Relaxed structures from a DFT study of N in place of O at the 180° domain wall on (010) in polar orthorhombic (Pca21) HfO2

They can include metastable forms and reference structures, such as a clean host or a free molecule. Learned potentials proposed many of the starting structures, and made any amorphous part.

The defect with the wall at one place (Hf144NO287, charge -1), relaxed in r2SCAN+rVV10:
432
Lattice="10.0866 5.2312 0 0 10.4624 0 -0.0006 0.0002 45.3435" pbc="T T T"
O 1.212 1.067 0.005
O 1.217 3.765 0.009
O 6.26 3.765 0.009
O 3.738 4.086 0.005
O 1.212 6.298 0.005
O 6.255 6.298 0.005
O 3.733 6.784 0.007
O 8.776 6.784 0.007
O 1.217 8.997 0.009
O 6.26 8.997 0.009
O 3.738 9.317 0.005
O 8.781 9.317 0.005
O 6.255 11.529 0.005
O 3.733 12.015 0.007
O 8.776 12.015 0.007
O 8.781 14.548 0.005
Hf 0.031 2.526 1.221
Hf 2.551 5.322 1.22
Hf 7.594 5.322 1.22
Hf 0.031 7.757 1.221
Hf 5.074 7.757 1.221
Hf 2.551 10.553 1.22
Hf 7.594 10.553 1.22
Hf 5.074 12.988 1.221
O 1.754 1.889 2.242
O 4.276 5.956 2.241
O 9.319 5.956 2.241
O 1.754 7.12 2.242
O 6.797 7.12 2.242
O 4.276 11.187 2.241
O 9.319 11.187 2.241
O 6.797 12.351 2.242
O 4.202 3.374 2.833
O 1.681 4.471 2.833
O 6.724 4.471 2.832
O 4.202 8.605 2.833
O 9.246 8.605 2.833
O 1.681 9.702 2.833
O 6.724 9.702 2.832
O 9.245 13.837 2.833
Hf 2.474 2.765 3.891
Hf 4.995 5.079 3.89
Hf 2.474 7.996 3.891
Hf 7.517 7.996 3.891
Hf 4.995 10.31 3.89
Hf 10.039 10.31 3.89
Hf 7.517 13.228 3.891
Hf 10.039 15.542 3.89
O 1.23 1.198 4.875
O 1.23 6.429 4.875
O 6.274 6.429 4.875
O 3.752 6.646 4.875
O 8.795 6.646 4.875
O 6.274 11.66 4.875
O 3.752 11.877 4.875
O 8.795 11.877 4.875
O 1.227 3.823 5.247
O 6.27 3.823 5.247
O 3.748 4.021 5.247
O 1.227 9.054 5.247
O 6.27 9.054 5.247
O 3.748 9.252 5.247
O 8.792 9.252 5.247
O 8.792 14.483 5.247
Hf 2.489 5.393 6.239
Hf 7.533 5.393 6.239
Hf 5.011 7.681 6.239
Hf 10.055 7.681 6.239
Hf 2.489 10.624 6.239
Hf 7.533 10.624 6.239
Hf 5.011 12.912 6.239
Hf 10.054 12.912 6.239
O 1.791 1.922 7.218
O 4.312 5.92 7.218
O 9.356 5.92 7.218
O 1.79 7.153 7.218
O 6.834 7.153 7.218
O 4.312 11.151 7.218
O 9.355 11.151 7.218
O 6.834 12.384 7.218
O 4.302 3.308 7.928
O 1.781 4.533 7.928
O 6.824 4.533 7.928
O 4.302 8.539 7.928
O 9.345 8.539 7.928
O 1.781 9.764 7.928
O 6.824 9.765 7.928
O 9.345 13.77 7.928
Hf 2.479 2.78 8.923
Hf 5.001 5.06 8.922
Hf 2.479 8.011 8.923
Hf 7.523 8.011 8.923
Hf 5.001 10.291 8.922
Hf 10.044 10.291 8.922
Hf 7.523 13.243 8.923
Hf 10.044 15.523 8.922
O 1.224 1.218 9.881
O 1.224 6.449 9.881
O 6.267 6.449 9.881
O 3.745 6.621 9.881
O 8.789 6.622 9.881
O 6.267 11.68 9.881
O 3.746 11.853 9.881
O 8.789 11.853 9.881
O 1.218 3.835 10.283
O 6.262 3.835 10.283
O 3.74 4.004 10.283
O 1.218 9.066 10.283
O 6.262 9.066 10.283
O 3.74 9.235 10.283
O 8.783 9.235 10.283
O 8.783 14.466 10.283
Hf 2.481 5.396 11.259
Hf 7.524 5.396 11.259
Hf 5.003 7.673 11.258
Hf 10.046 7.673 11.258
Hf 2.481 10.628 11.259
Hf 7.524 10.628 11.258
Hf 5.003 12.904 11.259
Hf 10.046 12.904 11.259
O 1.793 1.925 12.229
O 4.314 5.913 12.23
O 9.357 5.913 12.229
O 1.791 7.155 12.23
O 6.835 7.155 12.23
O 4.314 11.144 12.229
O 9.357 11.145 12.23
O 6.834 12.386 12.231
O 1.786 9.766 12.95
O 6.83 9.767 12.95
O 4.307 3.301 12.951
O 1.786 4.536 12.951
O 6.829 4.536 12.951
O 4.308 8.532 12.95
O 9.352 8.533 12.951
O 9.35 13.763 12.951
Hf 2.477 2.779 13.945
Hf 4.998 5.057 13.945
Hf 2.478 8.01 13.945
Hf 7.521 8.011 13.944
Hf 5 10.288 13.943
Hf 10.042 10.29 13.944
Hf 7.52 13.242 13.946
Hf 10.042 15.518 13.944
O 1.223 1.216 14.894
O 1.222 6.447 14.898
O 6.266 6.448 14.897
O 3.744 6.619 14.898
O 8.788 6.619 14.896
O 6.266 11.677 14.899
O 3.745 11.85 14.897
O 8.787 11.851 14.9
O 1.213 3.835 15.3
O 6.255 3.832 15.3
O 3.734 4.002 15.3
O 1.214 9.063 15.299
O 6.258 9.064 15.298
O 3.737 9.234 15.299
O 8.779 9.235 15.3
O 8.778 14.466 15.301
Hf 2.476 5.394 16.282
Hf 7.519 5.397 16.281
Hf 5.003 7.673 16.281
Hf 10.043 7.672 16.276
Hf 2.478 10.625 16.28
Hf 7.518 10.623 16.283
Hf 4.997 12.901 16.281
Hf 10.042 12.903 16.282
O 1.785 1.921 17.242
O 4.304 5.915 17.248
O 9.344 5.919 17.253
O 1.779 7.146 17.254
O 6.829 7.153 17.254
O 4.302 11.145 17.258
O 9.341 11.148 17.257
O 6.822 12.38 17.254
O 4.297 3.301 17.962
O 1.781 4.529 17.97
O 6.819 4.532 17.96
O 4.296 8.532 17.961
O 9.347 8.532 17.96
O 1.776 9.759 17.957
O 6.816 9.757 17.964
O 9.342 13.769 17.964
Hf 2.472 2.769 18.963
Hf 4.993 5.055 18.956
Hf 2.48 8.009 18.964
Hf 7.535 8.008 18.974
Hf 5.001 10.285 18.972
Hf 10.04 10.288 18.965
Hf 7.523 13.237 18.961
Hf 10.043 15.529 18.963
O 1.233 1.214 19.905
O 1.221 6.435 19.935
O 6.255 6.442 19.924
O 3.733 6.612 19.933
O 6.272 11.66 19.938
O 3.749 11.862 19.945
O 8.792 11.876 19.938
O 8.794 6.626 19.959
O 1.206 3.799 20.32
O 6.248 3.807 20.292
O 3.734 4.014 20.309
O 6.255 9.038 20.316
O 1.21 9.051 20.302
O 3.739 9.234 20.307
O 8.764 9.284 20.286
O 8.771 14.5 20.309
Hf 2.451 5.356 21.301
Hf 7.48 5.392 21.296
Hf 4.966 7.689 21.301
Hf 2.464 10.649 21.323
Hf 7.511 10.609 21.312
Hf 4.997 12.921 21.318
Hf 10.039 12.923 21.294
Hf 10.056 7.646 21.376
O 4.229 11.191 22.342
O 4.149 5.982 22.375
O 1.635 7.015 22.378
O 6.653 7.078 22.362
O 9.21 11.261 22.378
O 6.729 12.329 22.358
N 1.495 1.631 22.536
O 9.054 6.046 22.461
O 4.232 3.316 22.944
O 1.723 4.453 22.929
O 6.736 4.474 22.905
O 9.262 8.642 22.922
O 1.804 9.568 22.896
O 6.781 9.736 22.949
O 9.339 13.866 22.905
O 4.291 8.539 22.969
Hf 0.207 10.442 23.848
Hf 7.606 7.926 23.944
Hf 7.654 13.216 23.933
Hf 2.509 2.664 23.961
Hf 5.07 5.128 23.963
Hf 0.035 5.154 23.962
Hf 2.563 7.882 23.969
Hf 5.079 10.359 23.977
O 8.854 14.706 25.139
O 1.218 3.691 25.19
O 6.311 3.69 25.177
O 3.774 4.151 25.201
O 1.222 6.382 25.186
O 6.237 6.37 25.17
O 3.733 6.669 25.228
O 1.264 8.927 25.176
O 6.289 8.908 25.192
O 3.763 9.365 25.192
O 8.798 9.43 25.194
O 6.239 11.612 25.205
O 3.717 11.899 25.2
O 8.782 11.975 25.182
O 1.171 1.141 25.31
O 8.717 6.78 25.274
Hf 4.95 2.708 26.368
Hf 2.424 5.132 26.392
Hf 7.497 5.172 26.354
Hf 4.943 7.929 26.388
Hf 9.969 7.956 26.416
Hf 2.432 10.359 26.406
Hf 7.446 10.384 26.396
Hf 9.982 13.216 26.376
O 3.214 3.331 27.424
O 0.698 4.523 27.433
O 5.743 4.514 27.412
O 3.221 8.564 27.432
O 0.704 9.741 27.444
O 5.72 9.746 27.422
O 8.259 13.829 27.4
O 8.25 8.612 27.453
O 3.261 5.979 28.031
O 8.314 5.996 28.028
O 0.738 7.113 28.016
O 5.795 7.101 28.024
O 3.255 11.212 28.046
O 8.307 11.238 28.019
O 5.787 12.335 28.017
O 0.724 1.894 28.067
Hf 5.013 5.382 29.043
Hf 7.528 12.947 29.042
Hf 2.484 2.474 29.067
Hf 10.052 5.399 29.066
Hf 2.477 7.699 29.061
Hf 7.531 7.701 29.066
Hf 5.005 10.622 29.063
Hf 10.044 10.631 29.056
O 1.218 3.832 30.069
O 6.259 3.827 30.059
O 3.74 4.035 30.061
O 1.216 9.057 30.07
O 6.259 9.059 30.061
O 3.737 9.265 30.064
O 8.783 9.275 30.071
O 8.778 14.503 30.058
O 1.198 6.448 30.435
O 6.244 6.446 30.434
O 3.722 6.645 30.436
O 8.769 6.648 30.446
O 6.249 11.684 30.43
O 3.728 11.876 30.444
O 8.763 11.888 30.429
O 1.206 1.218 30.453
Hf 4.995 2.788 31.406
Hf 2.474 5.077 31.404
Hf 7.513 5.079 31.407
Hf 4.991 8.015 31.404
Hf 10.038 8.023 31.411
Hf 2.473 10.306 31.41
Hf 7.512 10.313 31.406
Hf 10.032 13.25 31.408
O 3.174 3.319 32.407
O 0.655 4.546 32.412
O 5.694 4.545 32.407
O 3.174 8.549 32.41
O 8.214 8.554 32.41
O 0.649 9.776 32.411
O 5.692 9.778 32.404
O 8.213 13.783 32.407
O 0.644 1.936 33.124
O 3.169 5.931 33.118
O 8.211 5.931 33.12
O 0.648 7.165 33.117
O 5.691 7.164 33.116
O 3.167 11.162 33.121
O 8.216 11.165 33.115
O 5.692 12.394 33.116
Hf 2.472 2.457 34.091
Hf 4.994 5.408 34.09
Hf 10.037 5.409 34.092
Hf 2.472 7.687 34.092
Hf 7.516 7.687 34.09
Hf 4.994 10.638 34.09
Hf 10.038 10.639 34.092
Hf 7.516 12.919 34.091
O 1.214 3.846 35.075
O 6.257 3.845 35.072
O 3.736 4.018 35.073
O 1.214 9.076 35.074
O 6.257 9.077 35.072
O 3.736 9.249 35.074
O 8.779 9.25 35.073
O 8.779 14.48 35.073
O 1.206 1.228 35.474
O 1.205 6.459 35.473
O 6.248 6.459 35.472
O 3.727 6.635 35.472
O 8.77 6.635 35.473
O 6.249 11.69 35.471
O 3.727 11.867 35.472
O 8.77 11.867 35.472
Hf 4.995 2.79 36.428
Hf 2.473 5.072 36.429
Hf 7.516 5.072 36.428
Hf 4.995 8.022 36.428
Hf 10.038 8.022 36.429
Hf 2.473 10.303 36.428
Hf 7.516 10.303 36.428
Hf 10.038 13.253 36.429
O 3.173 3.319 37.428
O 0.652 4.542 37.428
O 5.695 4.543 37.428
O 3.173 8.55 37.428
O 8.216 8.551 37.428
O 0.652 9.774 37.428
O 5.695 9.774 37.427
O 8.216 13.782 37.428
O 0.639 1.932 38.137
O 3.161 5.929 38.137
O 8.204 5.929 38.137
O 0.639 7.163 38.137
O 5.683 7.163 38.136
O 3.161 11.161 38.136
O 8.205 11.161 38.136
O 5.683 12.394 38.136
Hf 2.461 2.459 39.112
Hf 4.983 5.402 39.112
Hf 10.026 5.402 39.112
Hf 2.462 7.69 39.112
Hf 7.505 7.69 39.112
Hf 4.983 10.633 39.112
Hf 10.026 10.633 39.112
Hf 7.505 12.921 39.112
O 1.204 3.831 40.109
O 6.247 3.83 40.109
O 3.726 4.029 40.109
O 1.204 9.062 40.109
O 6.247 9.062 40.108
O 3.726 9.26 40.109
O 8.769 9.26 40.109
O 8.769 14.491 40.109
O 1.197 1.205 40.481
O 1.197 6.436 40.481
O 6.241 6.436 40.48
O 3.719 6.655 40.481
O 8.762 6.655 40.481
O 6.24 11.667 40.48
O 3.719 11.886 40.48
O 8.762 11.886 40.48
Hf 4.999 2.772 41.462
Hf 2.477 5.086 41.461
Hf 7.52 5.086 41.461
Hf 4.999 8.003 41.462
Hf 10.042 8.003 41.462
Hf 2.477 10.317 41.461
Hf 7.52 10.318 41.461
Hf 10.042 13.234 41.462
O 3.273 3.383 42.525
O 0.752 4.475 42.525
O 5.795 4.475 42.525
O 3.273 8.615 42.525
O 8.316 8.615 42.525
O 0.752 9.706 42.525
O 5.795 9.706 42.525
O 8.316 13.846 42.525
O 0.672 1.895 43.113
O 3.195 5.963 43.112
O 8.238 5.963 43.112
O 0.673 7.126 43.113
O 5.716 7.126 43.113
O 3.195 11.195 43.112
O 8.238 11.195 43.112
O 5.716 12.357 43.113
Hf 2.397 2.529 44.13
Hf 4.917 5.326 44.13
Hf 9.96 5.326 44.13
Hf 2.397 7.761 44.13
Hf 7.44 7.76 44.13
Hf 4.917 10.557 44.13
Hf 9.96 10.557 44.13
Hf 7.44 12.992 44.13

The defect with the wall at one place (Hf144NO287, charge -1), relaxed in r2SCAN+rVV10:
432
Lattice="10.0866 5.2312 0 0 10.4624 0 -0.0006 0.0002 45.3435" pbc="T T T"
O 1.216 1.066 0.006
O 1.217 3.764 0.006
O 6.26 3.764 0.007
O 3.738 4.084 0.006
O 1.216 6.297 0.005
O 6.26 6.297 0.005
O 3.738 6.782 0.006
O 8.782 6.782 0.005
O 1.217 8.995 0.007
O 6.261 8.995 0.007
O 3.739 9.316 0.007
O 8.782 9.316 0.006
O 6.26 11.528 0.005
O 3.738 12.014 0.006
O 8.781 12.014 0.005
O 8.782 14.547 0.005
Hf 0.033 2.526 1.222
Hf 2.555 5.322 1.222
Hf 7.598 5.322 1.223
Hf 0.033 7.757 1.223
Hf 5.076 7.757 1.223
Hf 2.555 10.553 1.223
Hf 7.598 10.553 1.223
Hf 5.077 12.988 1.223
O 1.756 1.89 2.242
O 4.278 5.958 2.242
O 9.322 5.958 2.242
O 1.756 7.121 2.242
O 6.8 7.12 2.242
O 4.278 11.189 2.242
O 9.322 11.189 2.242
O 6.8 12.352 2.242
O 4.202 3.376 2.832
O 1.681 4.471 2.832
O 6.724 4.47 2.831
O 4.202 8.607 2.832
O 9.245 8.608 2.831
O 1.681 9.702 2.832
O 6.724 9.702 2.832
O 9.245 13.839 2.831
Hf 2.474 2.767 3.892
Hf 4.996 5.08 3.892
Hf 2.475 7.998 3.892
Hf 7.518 7.998 3.892
Hf 4.996 10.311 3.892
Hf 10.039 10.312 3.892
Hf 7.518 13.229 3.892
Hf 10.039 15.543 3.892
O 1.232 1.199 4.874
O 1.232 6.431 4.874
O 6.275 6.43 4.875
O 3.753 6.647 4.875
O 8.796 6.648 4.875
O 6.275 11.662 4.875
O 3.753 11.879 4.875
O 8.797 11.879 4.874
O 1.227 3.825 5.247
O 6.27 3.824 5.247
O 3.748 4.022 5.247
O 1.227 9.056 5.247
O 6.27 9.056 5.247
O 3.748 9.253 5.247
O 8.792 9.254 5.247
O 8.792 14.485 5.247
Hf 2.489 5.395 6.241
Hf 7.533 5.395 6.241
Hf 5.011 7.683 6.241
Hf 10.055 7.683 6.241
Hf 2.49 10.626 6.241
Hf 7.533 10.626 6.241
Hf 5.011 12.914 6.241
Hf 10.055 12.914 6.24
O 1.791 1.925 7.218
O 4.312 5.922 7.218
O 9.355 5.922 7.218
O 1.791 7.156 7.218
O 6.834 7.156 7.218
O 4.312 11.153 7.218
O 9.356 11.153 7.218
O 6.834 12.387 7.218
O 4.301 3.311 7.928
O 1.779 4.536 7.928
O 6.822 4.536 7.928
O 4.301 8.542 7.928
O 9.344 8.542 7.928
O 1.779 9.767 7.928
O 6.822 9.767 7.928
O 9.344 13.773 7.928
Hf 2.477 2.783 8.925
Hf 4.999 5.063 8.924
Hf 2.478 8.014 8.924
Hf 7.521 8.015 8.925
Hf 4.999 10.294 8.925
Hf 10.042 10.294 8.925
Hf 7.521 13.246 8.924
Hf 10.042 15.526 8.924
O 1.222 1.222 9.88
O 1.222 6.453 9.88
O 6.266 6.452 9.881
O 3.744 6.625 9.881
O 8.787 6.625 9.881
O 6.266 11.684 9.881
O 3.744 11.856 9.88
O 8.787 11.857 9.881
O 1.216 3.839 10.283
O 6.259 3.839 10.284
O 3.737 4.007 10.283
O 1.215 9.07 10.283
O 6.259 9.07 10.283
O 3.737 9.239 10.283
O 8.78 9.239 10.283
O 8.78 14.47 10.283
Hf 2.479 5.401 11.26
Hf 7.522 5.401 11.261
Hf 5.001 7.676 11.26
Hf 10.044 7.677 11.26
Hf 2.479 10.632 11.26
Hf 7.522 10.633 11.26
Hf 5 12.908 11.26
Hf 10.044 12.908 11.26
O 1.791 1.93 12.228
O 4.312 5.917 12.23
O 9.356 5.917 12.228
O 1.79 7.161 12.229
O 6.834 7.161 12.229
O 4.312 11.147 12.228
O 9.355 11.148 12.228
O 6.833 12.392 12.23
O 1.781 9.771 12.949
O 4.304 3.306 12.952
O 1.782 4.541 12.95
O 6.825 4.541 12.953
O 4.304 8.537 12.95
O 9.348 8.537 12.951
O 6.827 9.772 12.951
O 9.345 13.767 12.951
Hf 2.472 2.785 13.945
Hf 4.993 5.061 13.948
Hf 2.472 8.016 13.946
Hf 7.516 8.016 13.946
Hf 4.994 10.292 13.945
Hf 10.036 10.294 13.946
Hf 7.514 13.247 13.948
Hf 10.036 15.523 13.946
O 1.217 1.223 14.89
O 1.217 6.455 14.895
O 6.262 6.454 14.896
O 3.74 6.623 14.895
O 8.782 6.622 14.893
O 6.26 11.686 14.897
O 3.74 11.852 14.892
O 8.782 11.854 14.895
O 1.207 3.843 15.299
O 6.25 3.841 15.306
O 3.729 4.004 15.302
O 1.207 9.071 15.298
O 6.252 9.072 15.301
O 3.73 9.236 15.299
O 8.773 9.236 15.302
O 8.772 14.468 15.302
Hf 2.472 5.403 16.28
Hf 7.516 5.404 16.282
Hf 4.997 7.675 16.281
Hf 10.041 7.676 16.276
Hf 2.473 10.632 16.279
Hf 7.513 10.632 16.282
Hf 4.99 12.903 16.281
Hf 10.038 12.907 16.282
O 1.801 1.94 17.226
O 4.311 5.912 17.241
O 9.354 5.915 17.238
O 1.784 7.159 17.246
O 6.833 7.164 17.248
O 4.31 11.14 17.242
O 9.345 11.148 17.243
O 6.825 12.393 17.247
O 4.3 3.303 17.973
O 1.778 4.541 17.968
O 6.821 4.546 17.976
O 4.292 8.533 17.963
O 9.347 8.534 17.966
O 1.768 9.765 17.959
O 6.818 9.77 17.971
O 9.332 13.764 17.969
Hf 2.454 2.782 18.967
Hf 4.979 5.056 18.962
Hf 2.459 8.027 18.97
Hf 7.522 8.018 18.974
Hf 4.983 10.282 18.969
Hf 10.027 10.294 18.965
Hf 7.501 13.247 18.966
Hf 10.018 15.524 18.963
O 1.202 1.233 19.845
O 1.201 6.47 19.912
O 6.239 6.465 19.913
O 3.719 6.605 19.909
O 8.768 6.607 19.917
O 6.252 11.687 19.916
O 3.736 11.839 19.897
O 8.772 11.861 19.918
O 6.234 3.841 20.323
O 1.192 3.866 20.313
O 3.718 3.994 20.326
O 1.191 9.088 20.32
O 6.248 9.072 20.329
O 3.73 9.212 20.315
O 8.758 9.259 20.302
O 8.755 14.464 20.328
Hf 2.454 5.396 21.287
Hf 7.493 5.409 21.285
Hf 4.971 7.678 21.284
Hf 10.082 7.65 21.334
Hf 7.511 10.631 21.289
Hf 2.453 10.684 21.309
Hf 4.973 12.9 21.294
Hf 10.031 12.917 21.288
N 1.757 1.896 22.28
O 4.287 5.916 22.272
O 9.275 5.917 22.291
O 1.774 7.155 22.265
O 6.792 7.158 22.279
O 4.345 11.124 22.251
O 9.338 11.163 22.275
O 6.825 12.398 22.267
O 4.334 3.3 23.011
O 6.821 4.544 22.992
O 1.788 4.576 23.008
O 4.311 8.525 23.002
O 9.318 8.563 22.985
O 1.785 9.727 22.995
O 6.83 9.781 22.999
O 9.356 13.771 22.994
Hf 2.474 2.759 23.928
Hf 10.079 15.549 23.949
Hf 5.004 5.065 23.97
Hf 2.482 8.003 23.966
Hf 7.525 8.015 23.961
Hf 5.005 10.294 23.969
Hf 10.048 10.299 23.968
Hf 7.533 13.254 23.958
O 1.217 1.192 25.015
O 1.218 6.447 24.966
O 6.265 6.442 24.968
O 3.744 6.63 24.968
O 8.789 6.654 24.967
O 6.264 11.679 24.96
O 3.743 11.854 24.958
O 8.785 11.876 24.965
O 1.224 3.818 25.336
O 6.289 3.817 25.341
O 1.24 9.04 25.347
O 6.272 9.05 25.339
O 3.753 9.253 25.342
O 8.792 9.27 25.344
O 8.811 14.514 25.325
O 3.775 4.044 25.365
Hf 2.471 5.376 26.304
Hf 7.525 5.388 26.306
Hf 4.992 7.693 26.312
Hf 10.044 7.7 26.313
Hf 2.479 10.609 26.319
Hf 7.513 10.622 26.309
Hf 4.989 12.932 26.299
Hf 10.039 12.934 26.308
O 1.667 1.842 27.41
O 4.181 6.01 27.4
O 9.227 6.01 27.399
O 1.663 7.076 27.393
O 6.709 7.082 27.39
O 4.196 11.237 27.389
O 9.23 11.238 27.389
O 6.712 12.316 27.385
O 4.292 3.344 27.974
O 1.765 4.501 27.968
O 6.81 4.509 27.967
O 4.284 8.583 27.968
O 9.331 8.583 27.972
O 1.764 9.731 27.977
O 6.808 9.738 27.969
O 9.327 13.818 27.964
Hf 2.573 2.71 28.979
Hf 0.047 5.145 28.973
Hf 5.092 5.142 28.973
Hf 2.568 7.935 28.975
Hf 7.614 7.941 28.973
Hf 0.049 10.379 28.977
Hf 5.09 10.375 28.976
Hf 7.612 13.174 28.97
O 1.203 1.149 30.231
O 1.242 3.684 30.208
O 6.287 3.683 30.207
O 3.766 4.17 30.21
O 1.205 6.378 30.221
O 6.247 6.38 30.22
O 3.725 6.703 30.225
O 8.769 6.706 30.223
O 1.242 8.911 30.21
O 6.286 8.914 30.206
O 3.764 9.399 30.208
O 8.808 9.403 30.209
O 6.249 11.612 30.221
O 3.728 11.932 30.221
O 8.771 11.937 30.215
O 8.808 14.634 30.207
Hf 4.939 2.708 31.409
Hf 2.416 5.144 31.41
Hf 7.459 5.145 31.409
Hf 4.938 7.938 31.409
Hf 9.981 7.94 31.41
Hf 2.415 10.372 31.412
Hf 7.458 10.376 31.409
Hf 9.979 13.169 31.41
O 3.213 3.343 32.445
O 0.692 4.506 32.447
O 5.735 4.507 32.445
O 3.214 8.575 32.447
O 8.255 8.576 32.446
O 0.691 9.737 32.447
O 5.735 9.738 32.445
O 8.255 13.807 32.444
O 0.745 1.866 33.044
O 3.268 5.985 33.043
O 8.312 5.986 33.041
O 0.748 7.095 33.041
O 5.79 7.095 33.041
O 3.267 11.216 33.042
O 8.314 11.219 33.039
O 5.79 12.326 33.041
Hf 2.483 2.468 34.08
Hf 5.005 5.383 34.08
Hf 10.048 5.383 34.081
Hf 2.483 7.699 34.081
Hf 7.527 7.699 34.08
Hf 5.004 10.614 34.081
Hf 10.048 10.614 34.081
Hf 7.526 12.93 34.08
O 1.212 3.817 35.083
O 6.255 3.817 35.082
O 3.733 4.033 35.082
O 1.211 9.048 35.083
O 6.255 9.048 35.082
O 3.733 9.265 35.083
O 8.776 9.265 35.082
O 8.776 14.496 35.082
O 1.203 1.208 35.453
O 1.203 6.439 35.452
O 6.247 6.439 35.452
O 3.725 6.643 35.452
O 8.768 6.643 35.452
O 6.247 11.67 35.451
O 3.725 11.874 35.452
O 8.768 11.874 35.451
Hf 4.991 2.778 36.431
Hf 2.47 5.072 36.431
Hf 7.513 5.072 36.431
Hf 4.991 8.009 36.431
Hf 10.035 8.01 36.431
Hf 2.47 10.303 36.431
Hf 7.513 10.303 36.431
Hf 10.034 13.24 36.431
O 3.18 3.318 37.432
O 0.658 4.533 37.432
O 5.701 4.533 37.432
O 3.18 8.549 37.432
O 8.223 8.549 37.432
O 0.658 9.764 37.432
O 5.701 9.764 37.432
O 8.223 13.78 37.432
O 0.652 1.92 38.129
O 3.174 5.93 38.129
O 8.217 5.93 38.129
O 0.652 7.151 38.129
O 5.696 7.151 38.129
O 3.174 11.161 38.129
O 8.217 11.162 38.128
O 5.696 12.382 38.129
Hf 2.465 2.455 39.113
Hf 4.987 5.394 39.112
Hf 10.03 5.394 39.112
Hf 2.465 7.687 39.112
Hf 7.509 7.687 39.112
Hf 4.987 10.626 39.112
Hf 10.03 10.626 39.112
Hf 7.509 12.918 39.112
O 1.206 3.823 40.11
O 6.249 3.824 40.11
O 3.728 4.026 40.11
O 1.206 9.054 40.11
O 6.249 9.055 40.11
O 3.728 9.258 40.11
O 8.771 9.258 40.109
O 8.771 14.489 40.109
O 1.201 1.198 40.478
O 1.201 6.43 40.478
O 6.244 6.43 40.478
O 3.722 6.651 40.478
O 8.766 6.651 40.478
O 6.244 11.661 40.478
O 3.722 11.882 40.478
O 8.766 11.882 40.478
Hf 5.001 2.767 41.463
Hf 2.479 5.082 41.463
Hf 7.523 5.083 41.463
Hf 5.001 7.998 41.463
Hf 10.044 7.998 41.464
Hf 2.479 10.314 41.463
Hf 7.523 10.314 41.463
Hf 10.044 13.229 41.463
O 3.277 3.379 42.526
O 0.755 4.47 42.525
O 5.798 4.47 42.526
O 3.277 8.611 42.526
O 8.32 8.611 42.525
O 0.755 9.701 42.525
O 5.798 9.701 42.526
O 8.319 13.842 42.525
O 0.679 1.889 43.111
O 3.2 5.96 43.111
O 8.244 5.961 43.111
O 0.678 7.12 43.111
O 5.721 7.12 43.112
O 3.2 11.192 43.112
O 8.243 11.192 43.111
O 5.722 12.351 43.112
Hf 2.4 2.527 44.132
Hf 4.921 5.322 44.132
Hf 9.964 5.322 44.132
Hf 2.4 7.758 44.132
Hf 7.443 7.758 44.132
Hf 4.921 10.553 44.132
Hf 9.964 10.553 44.132
Hf 7.443 12.989 44.132
